Relaxed structures from a DFT study of In on Si's site at the C core of the basal 90° Shockley partial in SiC (P63mc)

They can include metastable forms and reference structures, such as a clean host or a free molecule. Learned potentials proposed many of the starting structures, and made any amorphous part.

The defect in the dipole's cell (C448InSi447, charge +1, net moment 1.7 μB), relaxed in r2SCAN:
896
Lattice="19.5527 -20.1928 -1.5565 17.7566 20.1928 1.5522 0 0 12.3107" pbc="T T T"
C 8.889 -5.506 -0.064
C 17.569 -17.965 -0.013
Si 19.363 -17.341 -0.008
C 19.449 -15.449 -0.01
Si 15.939 -14.792 -0.011
Si 21.24 -14.823 -0.012
C 15.969 -12.904 -0.011
C 21.281 -12.921 -0.013
Si 14.207 -12.272 -0.012
Si 19.511 -12.288 -0.012
Si 24.85 -12.311 -0.02
C 14.205 -10.402 -0.012
C 19.52 -10.396 -0.011
C 24.863 -10.398 -0.014
Si 12.43 -9.789 -0.014
Si 17.743 -9.766 -0.011
Si 23.083 -9.757 -0.012
Si 28.433 -9.76 -0.016
C 12.413 -7.917 -0.019
C 17.722 -7.874 -0.01
C 23.076 -7.845 -0.009
C 28.441 -7.829 -0.009
Si 8.883 -7.353 -0.035
Si 14.172 -7.284 -0.012
Si 19.491 -7.243 -0.009
Si 24.857 -7.202 -0.008
Si 30.234 -7.207 -0.016
C 14.133 -5.408 -0.008
C 19.44 -5.352 -0.007
C 24.83 -5.287 -0.003
C 30.259 -5.287 -0.02
Si 10.644 -4.889 -0.02
Si 5.404 -4.817 -0.02
Si 15.879 -4.753 -0.005
Si 21.203 -4.71 -0.008
Si 32.08 -4.692 -0.011
Si 26.619 -4.625 0.029
C 10.652 -3.058 -0.01
C 5.48 -2.934 -0.016
C 15.784 -2.865 0.003
C 21.093 -2.813 -0.01
C 32.158 -2.784 -0.016
Si 14 -2.266 0.006
Si 3.781 -2.242 0.011
Si 19.272 -2.201 -0.004
Si 24.651 -2.126 0.012
Si 30.373 -2.116 -0.028
C 13.813 -0.387 0.035
C 19.07 -0.315 0
C 35.996 -0.304 -0.004
C 26.568 -2.685 0.086
C 4.035 -0.35 0.072
Si 5.908 0.238 0.121
Si 12.03 0.203 0.108
C 11.839 2.051 0.171
Si 27.187 0.546 0.351
Si 9.406 0.201 1.195
C 8.069 -3.029 1.36
Si 25.071 0.537 1.42
C 8.969 2.094 1.402
C 20.217 -17.98 1.534
Si 22.027 -17.361 1.538
C 22.112 -15.465 1.529
C 16.802 -15.432 1.527
Si 23.915 -14.85 1.521
Si 18.582 -14.806 1.527
C 13.326 -12.882 1.528
C 18.621 -12.912 1.526
C 23.949 -12.938 1.521
Si 16.856 -12.28 1.526
Si 22.176 -12.296 1.525
C 11.549 -10.41 1.526
C 16.859 -10.398 1.527
C 22.189 -10.394 1.527
C 27.539 -10.408 1.522
Si 9.773 -9.806 1.523
Si 15.085 -9.776 1.527
Si 20.408 -9.763 1.528
Si 25.76 -9.757 1.524
C 9.765 -7.944 1.511
C 15.064 -7.894 1.526
C 20.392 -7.863 1.53
C 25.762 -7.832 1.529
Si 11.53 -7.326 1.526
Si 16.826 -7.258 1.53
Si 22.167 -7.228 1.53
Si 27.548 -7.192 1.534
C 6.255 -5.458 1.516
C 11.509 -5.466 1.529
C 16.776 -5.374 1.533
C 22.121 -5.332 1.532
C 27.556 -5.269 1.545
Si 8.028 -4.878 1.456
Si 13.243 -4.791 1.531
Si 18.53 -4.729 1.533
Si 23.893 -4.681 1.534
Si 29.382 -4.661 1.532
C 2.88 -2.873 1.542
C 13.17 -2.903 1.543
C 18.421 -2.835 1.536
C 23.782 -2.783 1.535
C 29.451 -2.759 1.533
Si 6.368 -2.361 1.524
Si 11.393 -2.325 1.531
Si 16.618 -2.221 1.544
Si 21.944 -2.179 1.533
Si 33.111 -2.177 1.528
C 21.707 -0.295 1.531
C 33.345 -0.282 1.506
Si 19.903 0.329 1.541
Si 35.155 0.339 1.528
Si 29.928 0.403 1.517
C 19.738 2.22 1.544
Si 10.763 2.757 1.538
Si 21.476 2.869 1.541
Si 31.858 2.9 1.543
C 5.24 4.697 1.537
C 10.692 4.662 1.527
C 16.081 4.714 1.544
C 21.403 4.75 1.545
C 31.919 4.781 1.543
Si 7.052 5.307 1.505
Si 12.475 5.318 1.536
Si 17.846 5.358 1.544
Si 28.428 5.463 1.547
C 7.073 7.231 1.527
C 12.445 7.232 1.539
C 17.804 7.253 1.544
C 23.122 7.283 1.547
C 28.427 7.323 1.542
Si 10.654 7.866 1.542
Si 16.017 7.871 1.544
Si 21.344 7.889 1.544
Si 26.653 7.919 1.547
C 10.66 9.783 1.545
C 16.009 9.767 1.545
C 21.33 9.765 1.542
C 26.645 9.777 1.538
Si 14.231 10.406 1.546
Si 19.558 10.396 1.544
Si 24.868 10.384 1.54
C 24.866 12.25 1.535
C 14.251 12.313 1.548
C 19.571 12.286 1.544
Si 16.04 12.93 1.547
Si 21.346 12.897 1.542
C 16.093 14.825 1.549
C 21.385 14.778 1.543
Si 17.889 15.449 1.549
Si 27.658 -2.105 1.6
C 11.15 -0.447 1.605
C 1.331 -0.318 1.552
C 16.412 -0.335 1.563
Si 3.139 0.302 1.569
Si 14.593 0.282 1.59
C 3.33 2.193 1.556
C 14.436 2.176 1.574
C 30.082 2.29 1.556
C 24.92 2.383 1.552
Si 5.155 2.795 1.552
Si 16.186 2.824 1.557
Si 26.667 2.999 1.597
C 26.668 4.847 1.571
Si 23.15 5.407 1.55
C 17.997 17.346 1.556
Si 16.25 17.993 1.553
C 28.154 -0.242 1.715
C 6.737 -0.525 1.756
C 8.273 -0.527 2.468
Si 8.805 -2.359 2.904
Si 8.882 -7.341 3.045
C 8.876 -5.483 3.019
Si 24.686 -2.127 3.045
C 30.794 -0.25 3.018
C 24.417 -0.241 3.003
Si 7.938 2.719 2.967
C 7.953 4.642 3.024
C 17.563 -17.964 3.065
Si 19.356 -17.339 3.068
C 19.446 -15.447 3.066
Si 15.949 -14.779 3.067
Si 21.236 -14.821 3.065
C 15.975 -12.897 3.067
C 21.278 -12.919 3.064
Si 14.209 -12.275 3.068
Si 19.509 -12.287 3.066
Si 24.853 -12.313 3.057
C 14.207 -10.404 3.066
C 19.519 -10.396 3.067
C 24.866 -10.399 3.063
Si 12.433 -9.794 3.064
Si 17.742 -9.767 3.067
Si 23.084 -9.758 3.066
Si 28.433 -9.763 3.064
C 12.419 -7.928 3.059
C 17.721 -7.875 3.068
C 23.077 -7.846 3.068
C 28.442 -7.83 3.073
Si 14.174 -7.285 3.064
Si 19.49 -7.244 3.069
Si 24.858 -7.204 3.068
Si 30.234 -7.208 3.075
C 14.135 -5.409 3.065
C 19.438 -5.353 3.072
C 24.833 -5.29 3.069
C 30.26 -5.288 3.083
Si 5.407 -4.819 3.064
Si 10.616 -4.838 3.051
Si 15.876 -4.749 3.071
Si 21.202 -4.711 3.071
Si 32.085 -4.699 3.074
Si 26.621 -4.628 3.074
C 5.491 -2.942 3.072
C 10.572 -2.947 3.06
C 15.775 -2.855 3.079
C 21.088 -2.817 3.072
C 32.175 -2.799 3.079
C 26.574 -2.69 3.075
Si 13.982 -2.252 3.086
Si 3.78 -2.249 3.08
Si 19.27 -2.202 3.076
Si 30.404 -2.121 3.07
C 3.964 -0.351 3.109
C 13.708 -0.369 3.142
C 19.064 -0.317 3.076
C 35.99 -0.302 3.076
Si 5.76 0.239 3.145
Si 0.495 0.322 3.094
Si 17.262 0.31 3.09
Si 22.556 0.362 3.051
Si 32.556 0.369 3.056
C 6.059 2.131 3.066
C 11.672 2.112 3.113
C 17.096 2.203 3.091
C 22.365 2.247 3.081
C 32.702 2.257 3.077
C 27.528 2.375 3.144
Si 13.468 2.78 3.093
Si 18.842 2.845 3.084
Si 24.075 2.934 3.102
Si 34.481 2.874 3.077
Si 29.279 3.003 3.089
C 13.383 4.679 3.081
C 18.751 4.731 3.082
C 24.036 4.801 3.099
C 29.3 4.85 3.082
Si 9.759 5.28 3.062
Si 15.163 5.335 3.083
Si 20.506 5.377 3.083
Si 25.785 5.449 3.105
Si 31.071 5.44 3.081
C 9.758 7.21 3.076
C 15.125 7.239 3.082
C 20.468 7.263 3.083
C 25.773 7.312 3.09
Si 7.977 7.862 3.069
Si 13.334 7.861 3.081
Si 18.686 7.88 3.083
Si 23.996 7.906 3.085
Si 29.312 7.922 3.082
C 13.334 9.769 3.084
C 18.674 9.766 3.083
C 23.985 9.77 3.079
Si 11.555 10.422 3.083
Si 16.9 10.4 3.083
Si 22.212 10.391 3.081
C 11.569 12.347 3.086
C 16.918 12.298 3.085
C 22.216 12.27 3.08
Si 18.699 12.918 3.084
Si 23.99 12.868 3.074
Si 13.367 12.952 3.085
C 18.75 14.807 3.087
C 13.409 14.854 3.086
Si 20.535 15.426 3.085
Si 15.22 15.466 3.087
C 15.321 17.367 3.089
Si 18.904 17.978 3.095
Si 11.824 0.21 3.192
Si 27.863 0.571 3.426
Si 8.336 0.211 4.292
C 8.054 -3.009 4.495
Si 29.982 0.543 4.49
C 8.79 2.08 4.503
C 20.214 -17.978 4.603
Si 22.021 -17.358 4.604
C 22.111 -15.463 4.601
C 16.8 -15.434 4.606
Si 18.581 -14.808 4.606
Si 23.914 -14.848 4.594
C 13.323 -12.888 4.607
C 18.621 -12.913 4.606
C 23.949 -12.937 4.595
Si 16.856 -12.28 4.607
Si 22.176 -12.295 4.601
C 11.55 -10.41 4.603
C 16.859 -10.398 4.607
C 22.189 -10.394 4.604
C 27.538 -10.409 4.599
Si 9.774 -9.807 4.598
Si 15.085 -9.774 4.605
Si 20.409 -9.762 4.605
Si 25.76 -9.756 4.603
C 9.766 -7.946 4.583
C 15.063 -7.892 4.605
C 20.394 -7.861 4.607
C 25.76 -7.83 4.608
Si 11.529 -7.325 4.59
Si 16.825 -7.257 4.607
Si 22.17 -7.226 4.607
Si 27.543 -7.183 4.612
C 6.255 -5.464 4.597
C 11.509 -5.463 4.583
C 16.774 -5.372 4.61
C 22.128 -5.326 4.609
C 27.534 -5.245 4.624
Si 8.019 -4.87 4.555
Si 13.249 -4.801 4.604
Si 18.528 -4.728 4.611
Si 23.905 -4.674 4.607
Si 29.338 -4.612 4.609
C 2.885 -2.866 4.62
C 13.184 -2.921 4.614
C 18.417 -2.835 4.614
C 23.816 -2.767 4.6
C 29.334 -2.632 4.605
Si 11.414 -2.372 4.628
Si 6.372 -2.3 4.608
Si 16.616 -2.219 4.618
Si 21.956 -2.178 4.605
Si 33.122 -2.177 4.609
C 1.349 -0.318 4.641
C 16.417 -0.333 4.626
C 21.713 -0.295 4.585
C 33.348 -0.283 4.606
Si 14.604 0.284 4.643
Si 19.904 0.329 4.606
Si 35.152 0.339 4.616
Si 25.12 0.394 4.594
C 3.356 2.188 4.633
C 14.412 2.177 4.627
C 19.739 2.219 4.619
C 24.964 2.286 4.631
C 30.135 2.388 4.621
Si 10.675 2.687 4.603
Si 5.195 2.782 4.626
Si 16.176 2.824 4.623
Si 21.473 2.869 4.618
Si 31.891 2.941 4.618
C 10.655 4.619 4.611
C 5.251 4.688 4.614
C 16.08 4.713 4.621
C 21.402 4.751 4.622
C 26.666 4.835 4.647
C 31.937 4.808 4.619
Si 7.061 5.293 4.587
Si 12.456 5.293 4.617
Si 17.847 5.358 4.621
Si 23.145 5.419 4.627
Si 28.428 5.452 4.63
C 7.078 7.222 4.604
C 12.438 7.215 4.618
C 17.804 7.252 4.621
C 23.119 7.29 4.624
C 28.428 7.316 4.623
Si 10.653 7.854 4.614
Si 16.016 7.87 4.621
Si 21.342 7.892 4.622
Si 26.653 7.917 4.625
C 10.659 9.775 4.619
C 16.009 9.766 4.621
C 21.329 9.767 4.62
C 26.644 9.774 4.615
Si 14.231 10.405 4.621
Si 19.558 10.397 4.621
Si 24.869 10.385 4.617
C 14.251 12.313 4.623
C 19.571 12.287 4.622
C 24.867 12.253 4.612
Si 16.04 12.93 4.623
Si 21.346 12.898 4.62
C 16.092 14.826 4.625
C 21.386 14.778 4.621
Si 17.889 15.45 4.626
C 17.996 17.349 4.633
Si 16.247 17.993 4.63
Si 27.387 -2.076 4.667
C 6.589 -0.404 4.687
Si 3.172 0.298 4.666
Si 26.669 2.98 4.671
C 11.026 -0.543 4.839
C 26.899 -0.235 4.778
C 9.481 -0.559 5.513
Si 8.971 -2.39 5.97
C 17.569 -17.965 6.142
Si 19.363 -17.341 6.145
C 19.449 -15.449 6.144
Si 15.939 -14.792 6.144
Si 21.24 -14.823 6.143
C 15.969 -12.904 6.144
C 21.281 -12.921 6.142
Si 14.207 -12.273 6.144
Si 19.511 -12.288 6.143
Si 24.849 -12.311 6.134
C 14.205 -10.402 6.143
C 19.52 -10.396 6.144
C 24.863 -10.397 6.141
Si 12.43 -9.789 6.142
Si 17.743 -9.766 6.144
Si 23.083 -9.757 6.143
Si 28.432 -9.759 6.139
C 12.412 -7.918 6.137
C 17.722 -7.874 6.145
C 23.076 -7.845 6.146
C 28.441 -7.829 6.146
Si 8.882 -7.355 6.12
Si 14.172 -7.284 6.144
Si 19.491 -7.243 6.146
Si 24.857 -7.202 6.147
Si 30.234 -7.207 6.138
C 8.888 -5.508 6.091
C 14.132 -5.408 6.147
C 19.439 -5.352 6.148
C 30.259 -5.287 6.134
Si 10.643 -4.893 6.136
Si 5.406 -4.814 6.133
Si 15.876 -4.75 6.15
Si 21.203 -4.71 6.147
Si 32.08 -4.692 6.144
C 10.65 -3.065 6.145
C 5.484 -2.929 6.134
C 21.093 -2.813 6.145
C 32.158 -2.784 6.139
Si 30.373 -2.116 6.127
C 24.262 -0.261 6.107
C 35.996 -0.304 6.15
C 30.638 -0.22 6.082
Si 22.501 0.356 6.134
Si 32.499 0.375 6.127
C 11.697 2.115 6.13
Si 7.946 2.722 6.093
C 7.955 4.645 6.126
Si 9.758 5.284 6.147
Si 7.976 7.862 6.146
C 24.83 -5.286 6.152
Si 26.619 -4.626 6.184
C 15.778 -2.859 6.158
C 26.568 -2.686 6.241
Si 13.991 -2.258 6.161
Si 3.784 -2.24 6.165
Si 19.272 -2.201 6.151
Si 24.652 -2.126 6.167
C 13.792 -0.369 6.185
C 4.045 -0.347 6.225
C 19.07 -0.315 6.154
Si 11.993 0.22 6.228
Si 0.489 0.323 6.166
Si 17.255 0.31 6.166
C 6.087 2.14 6.181
C 17.091 2.202 6.159
C 22.358 2.247 6.154
C 32.692 2.257 6.155
C 27.517 2.356 6.222
Si 13.478 2.794 6.156
Si 18.841 2.843 6.158
Si 24.072 2.938 6.153
Si 34.478 2.871 6.158
Si 29.271 2.956 6.176
C 13.387 4.687 6.158
C 18.75 4.729 6.16
C 24.034 4.802 6.159
C 29.294 4.822 6.168
Si 15.166 5.338 6.158
Si 20.506 5.375 6.161
Si 25.785 5.447 6.179
Si 31.065 5.43 6.16
C 9.759 7.213 6.151
C 15.127 7.24 6.159
C 20.468 7.262 6.16
C 25.772 7.31 6.166
Si 13.335 7.86 6.157
Si 18.686 7.88 6.16
Si 23.996 7.906 6.163
Si 29.312 7.923 6.159
C 13.335 9.767 6.157
C 18.674 9.766 6.16
C 23.985 9.769 6.157
Si 11.557 10.417 6.157
Si 16.9 10.4 6.16
Si 22.212 10.391 6.158
C 11.575 12.336 6.162
C 16.918 12.299 6.162
C 22.217 12.269 6.158
Si 13.369 12.949 6.163
Si 18.699 12.918 6.161
Si 23.99 12.865 6.152
C 18.75 14.809 6.164
C 13.415 14.85 6.167
Si 20.537 15.429 6.163
Si 15.223 15.465 6.166
C 15.327 17.365 6.169
Si 18.907 17.979 6.174
Si 5.924 0.242 6.277
Si 27.187 0.546 6.506
Si 9.399 0.198 7.366
C 8.066 -3.033 7.515
Si 8.027 -4.88 7.611
Si 25.071 0.537 7.576
C 8.961 2.091 7.575
C 20.217 -17.981 7.687
Si 22.026 -17.363 7.688
C 22.112 -15.467 7.683
C 16.802 -15.432 7.682
Si 23.915 -14.852 7.676
Si 18.583 -14.807 7.682
C 13.326 -12.882 7.683
C 18.621 -12.912 7.682
C 23.95 -12.939 7.676
Si 16.857 -12.28 7.682
Si 22.177 -12.296 7.68
C 11.549 -10.41 7.682
C 16.86 -10.398 7.682
C 22.189 -10.395 7.682
C 27.534 -10.398 7.677
Si 9.773 -9.806 7.679
Si 15.085 -9.776 7.682
Si 20.408 -9.763 7.683
Si 25.757 -9.752 7.68
C 9.765 -7.944 7.666
C 15.064 -7.894 7.681
C 20.392 -7.863 7.685
C 25.76 -7.829 7.685
Si 11.53 -7.326 7.682
Si 16.826 -7.258 7.684
Si 22.167 -7.228 7.685
Si 27.548 -7.191 7.689
C 6.254 -5.46 7.67
C 11.509 -5.466 7.686
C 16.776 -5.374 7.687
C 22.121 -5.331 7.687
C 27.556 -5.268 7.7
Si 13.243 -4.791 7.685
Si 18.53 -4.729 7.688
Si 23.893 -4.68 7.688
Si 29.382 -4.661 7.688
C 2.88 -2.873 7.694
C 13.17 -2.902 7.698
C 18.421 -2.835 7.69
C 23.782 -2.782 7.69
C 29.451 -2.759 7.688
Si 6.365 -2.363 7.679
Si 11.393 -2.325 7.68
Si 16.618 -2.221 7.697
Si 21.944 -2.179 7.688
Si 33.112 -2.177 7.683
C 11.152 -0.445 7.74
C 1.33 -0.319 7.704
C 16.41 -0.335 7.713
C 21.707 -0.295 7.686
C 33.345 -0.282 7.661
Si 3.137 0.302 7.718
Si 14.591 0.282 7.736
Si 19.903 0.329 7.696
Si 35.155 0.339 7.682
Si 29.928 0.403 7.673
C 3.324 2.193 7.696
C 14.429 2.177 7.69
C 19.738 2.22 7.698
C 30.082 2.29 7.711
C 24.921 2.382 7.708
Si 5.147 2.796 7.686
Si 10.751 2.761 7.658
Si 16.183 2.825 7.696
Si 21.476 2.869 7.697
Si 31.858 2.9 7.699
C 5.238 4.698 7.687
C 10.689 4.664 7.691
C 16.08 4.714 7.698
C 21.403 4.75 7.701
C 26.668 4.847 7.727
C 31.919 4.781 7.698
Si 7.051 5.308 7.665
Si 12.473 5.318 7.699
Si 17.846 5.358 7.698
Si 23.15 5.407 7.706
Si 28.428 5.463 7.703
C 7.072 7.232 7.68
C 12.444 7.232 7.699
C 17.804 7.252 7.698
C 23.122 7.283 7.702
C 28.427 7.323 7.698
Si 10.653 7.867 7.689
Si 16.017 7.871 7.698
Si 21.344 7.889 7.699
Si 26.653 7.919 7.703
C 10.66 9.783 7.693
C 16.009 9.767 7.698
C 21.33 9.765 7.698
C 26.645 9.777 7.693
Si 14.231 10.406 7.697
Si 19.559 10.397 7.699
Si 24.868 10.384 7.695
C 24.865 12.249 7.69
C 14.252 12.313 7.7
C 19.571 12.287 7.7
Si 16.04 12.93 7.701
Si 21.346 12.898 7.697
C 16.093 14.825 7.704
C 21.386 14.779 7.698
Si 17.889 15.449 7.704
C 17.997 17.346 7.709
Si 16.25 17.993 7.707
Si 27.658 -2.105 7.755
Si 26.667 2.999 7.753
C 6.731 -0.528 7.91
C 28.154 -0.242 7.871
C 8.261 -0.536 8.628
Si 8.8 -2.361 9.059
C 11.803 2.043 9.068
Si 7.864 2.709 9.118
C 17.565 -17.964 9.221
Si 19.36 -17.34 9.224
C 19.447 -15.448 9.222
Si 15.949 -14.78 9.222
Si 21.238 -14.823 9.221
C 15.976 -12.897 9.222
C 21.279 -12.921 9.219
Si 14.209 -12.275 9.223
Si 19.51 -12.288 9.221
Si 24.854 -12.312 9.213
C 14.207 -10.404 9.222
C 19.519 -10.396 9.222
C 24.864 -10.397 9.219
Si 12.433 -9.794 9.22
Si 17.742 -9.767 9.222
Si 23.083 -9.758 9.221
Si 28.432 -9.758 9.219
C 12.419 -7.928 9.215
C 17.721 -7.875 9.223
C 23.076 -7.845 9.223
C 28.441 -7.827 9.229
Si 8.882 -7.34 9.201
Si 14.175 -7.285 9.219
Si 19.49 -7.244 9.224
Si 24.857 -7.202 9.223
Si 30.234 -7.207 9.23
C 8.877 -5.481 9.175
C 14.136 -5.409 9.22
C 19.438 -5.354 9.227
C 24.832 -5.289 9.224
C 30.26 -5.287 9.239
Si 5.404 -4.823 9.218
Si 10.616 -4.833 9.207
Si 15.878 -4.751 9.227
Si 21.202 -4.711 9.226
Si 32.085 -4.699 9.23
Si 26.621 -4.627 9.229
C 5.485 -2.948 9.224
C 10.572 -2.938 9.215
C 15.781 -2.86 9.234
C 21.088 -2.817 9.227
C 32.175 -2.8 9.234
C 26.574 -2.69 9.23
Si 3.775 -2.252 9.234
Si 13.991 -2.26 9.241
Si 19.27 -2.202 9.23
Si 24.685 -2.127 9.2
Si 30.405 -2.121 9.226
C 19.063 -0.317 9.23
C 30.795 -0.25 9.173
C 35.99 -0.303 9.231
C 24.416 -0.241 9.159
Si 0.495 0.321 9.248
Si 17.26 0.31 9.243
Si 22.555 0.362 9.207
Si 32.557 0.368 9.211
C 6.002 2.128 9.198
C 17.089 2.203 9.239
C 22.363 2.247 9.237
C 32.703 2.257 9.233
Si 13.497 2.786 9.228
Si 18.837 2.845 9.236
Si 34.482 2.874 9.232
Si 29.279 3.003 9.245
C 7.948 4.643 9.182
C 13.386 4.687 9.238
C 18.75 4.731 9.237
C 29.3 4.85 9.237
Si 9.754 5.322 9.221
Si 15.164 5.339 9.238
Si 20.506 5.376 9.238
Si 31.071 5.44 9.237
C 9.747 7.244 9.214
C 15.129 7.243 9.237
C 20.468 7.263 9.238
C 25.772 7.312 9.245
Si 7.972 7.875 9.221
Si 13.34 7.873 9.237
Si 18.686 7.88 9.237
Si 23.996 7.906 9.241
Si 29.312 7.922 9.237
C 13.336 9.778 9.235
C 18.674 9.766 9.237
C 23.984 9.77 9.235
Si 11.554 10.423 9.236
Si 16.899 10.4 9.238
Si 22.211 10.391 9.236
C 11.568 12.348 9.24
C 16.918 12.299 9.239
C 22.216 12.269 9.235
Si 18.699 12.918 9.239
Si 23.989 12.867 9.228
Si 13.366 12.951 9.239
C 18.75 14.807 9.241
C 13.409 14.854 9.241
Si 20.535 15.426 9.239
Si 15.22 15.466 9.242
C 15.321 17.367 9.244
Si 18.904 17.978 9.249
C 3.95 -0.355 9.261
C 13.729 -0.385 9.292
Si 5.74 0.234 9.294
Si 11.869 0.194 9.314
C 27.528 2.375 9.3
Si 24.074 2.934 9.257
C 24.036 4.801 9.255
Si 25.785 5.449 9.261
Si 27.863 0.571 9.583
Si 8.278 0.185 10.453
Si 29.982 0.543 10.645
C 9.766 -7.946 10.739
Si 11.529 -7.324 10.745
C 11.508 -5.461 10.738
Si 8.017 -4.869 10.711
C 8.049 -3.008 10.651
C 21.711 -0.295 10.74
C 8.53 2.009 10.655
Si 7.059 5.295 10.743
C 20.216 -17.979 10.763
Si 22.024 -17.36 10.767
C 22.112 -15.465 10.759
C 16.801 -15.434 10.761
Si 23.914 -14.851 10.752
Si 18.582 -14.808 10.762
C 13.323 -12.888 10.762
C 18.621 -12.913 10.761
C 23.95 -12.938 10.752
Si 16.857 -12.28 10.762
Si 22.177 -12.296 10.757
C 11.55 -10.41 10.758
C 16.859 -10.398 10.762
C 22.19 -10.395 10.76
C 27.534 -10.4 10.755
Si 9.774 -9.807 10.753
Si 15.085 -9.774 10.76
Si 20.409 -9.762 10.761
Si 25.757 -9.752 10.758
C 15.064 -7.892 10.76
C 20.393 -7.861 10.763
C 25.759 -7.828 10.763
Si 16.826 -7.258 10.762
Si 22.17 -7.226 10.763
Si 27.543 -7.182 10.768
C 6.254 -5.464 10.752
C 16.776 -5.375 10.765
C 22.128 -5.326 10.764
C 27.534 -5.244 10.779
Si 13.249 -4.801 10.759
Si 18.529 -4.729 10.766
Si 23.904 -4.673 10.763
Si 29.338 -4.612 10.764
C 2.882 -2.868 10.776
C 13.187 -2.922 10.77
C 18.42 -2.836 10.769
C 23.816 -2.767 10.756
C 29.334 -2.632 10.761
Si 11.419 -2.364 10.783
Si 6.358 -2.313 10.763
Si 16.619 -2.222 10.774
Si 21.956 -2.178 10.76
Si 33.123 -2.177 10.765
Si 27.387 -2.076 10.822
C 6.551 -0.432 10.841
C 1.344 -0.319 10.796
C 16.422 -0.335 10.781
C 33.349 -0.283 10.762
Si 3.165 0.295 10.822
Si 14.611 0.278 10.799
Si 19.902 0.328 10.761
Si 35.154 0.339 10.772
Si 25.12 0.394 10.75
C 3.344 2.186 10.789
C 14.419 2.173 10.782
C 19.734 2.219 10.774
C 24.963 2.286 10.786
C 30.136 2.388 10.777
In 10.595 2.652 10.786
Si 5.176 2.779 10.78
Si 16.178 2.824 10.778
Si 21.47 2.868 10.773
Si 31.892 2.941 10.774
Si 26.669 2.98 10.827
C 5.247 4.686 10.77
C 16.082 4.714 10.776
C 10.661 4.834 10.762
C 21.401 4.751 10.777
C 26.666 4.835 10.802
C 31.938 4.808 10.774
Si 12.458 5.335 10.773
Si 17.847 5.358 10.776
Si 23.144 5.419 10.782
Si 28.428 5.452 10.786
C 7.079 7.228 10.759
C 12.456 7.25 10.774
C 17.805 7.253 10.776
C 23.119 7.29 10.779
C 28.427 7.316 10.778
Si 10.653 7.859 10.77
Si 16.018 7.873 10.776
Si 21.342 7.892 10.777
Si 26.653 7.917 10.781
C 10.658 9.781 10.774
C 16.009 9.768 10.776
C 21.329 9.767 10.775
C 26.644 9.775 10.771
Si 14.231 10.408 10.776
Si 19.557 10.397 10.776
Si 24.869 10.386 10.772
C 14.251 12.316 10.778
C 19.57 12.286 10.777
C 24.867 12.254 10.767
Si 16.04 12.931 10.778
Si 21.344 12.896 10.775
C 16.092 14.826 10.78
C 21.384 14.776 10.776
Si 17.889 15.45 10.781
C 17.996 17.349 10.787
Si 16.247 17.993 10.785
C 26.898 -0.235 10.934
C 11.04 -0.525 11.001
C 9.484 -0.549 11.657
Si 8.973 -2.385 12.122
C 30.639 -0.22 12.237
C 24.26 -0.261 12.262
Si 0.489 0.323 12.324
Si 17.254 0.31 12.324
Si 22.5 0.356 12.29
Si 32.499 0.375 12.282
C 17.086 2.202 12.321
C 22.356 2.247 12.309
C 32.693 2.257 12.311
Si 7.889 2.711 12.251
Si 13.515 2.795 12.338
Si 18.837 2.842 12.316
Si 24.071 2.938 12.308
Si 34.479 2.871 12.313
Si 29.271 2.956 12.331
C 7.953 4.645 12.279
C 13.392 4.692 12.311
C 18.75 4.729 12.316
C 24.034 4.802 12.315
C 29.294 4.822 12.323
Si 9.755 5.324 12.3
Si 15.167 5.342 12.313
Si 20.506 5.375 12.316
Si 25.785 5.447 12.334
Si 31.065 5.43 12.315
C 9.748 7.246 12.323
C 15.131 7.244 12.315
C 20.468 7.262 12.316
C 25.772 7.31 12.322
Si 7.972 7.875 12.305
Si 13.341 7.872 12.312
Si 18.686 7.88 12.316
Si 23.996 7.906 12.318
Si 29.312 7.923 12.315
C 13.337 9.776 12.317
C 18.674 9.766 12.316
C 23.985 9.77 12.312
Si 11.556 10.418 12.314
Si 16.899 10.4 12.316
Si 22.211 10.391 12.314
C 11.574 12.337 12.318
C 16.917 12.299 12.318
C 22.216 12.269 12.313
Si 13.369 12.949 12.32
Si 18.698 12.918 12.317
Si 23.99 12.865 12.308
C 18.749 14.808 12.319
C 13.415 14.85 12.322
Si 20.535 15.428 12.318
Si 15.223 15.465 12.321
C 15.328 17.365 12.324
Si 18.906 17.978 12.33
C 6.046 2.136 12.354
C 27.517 2.356 12.377
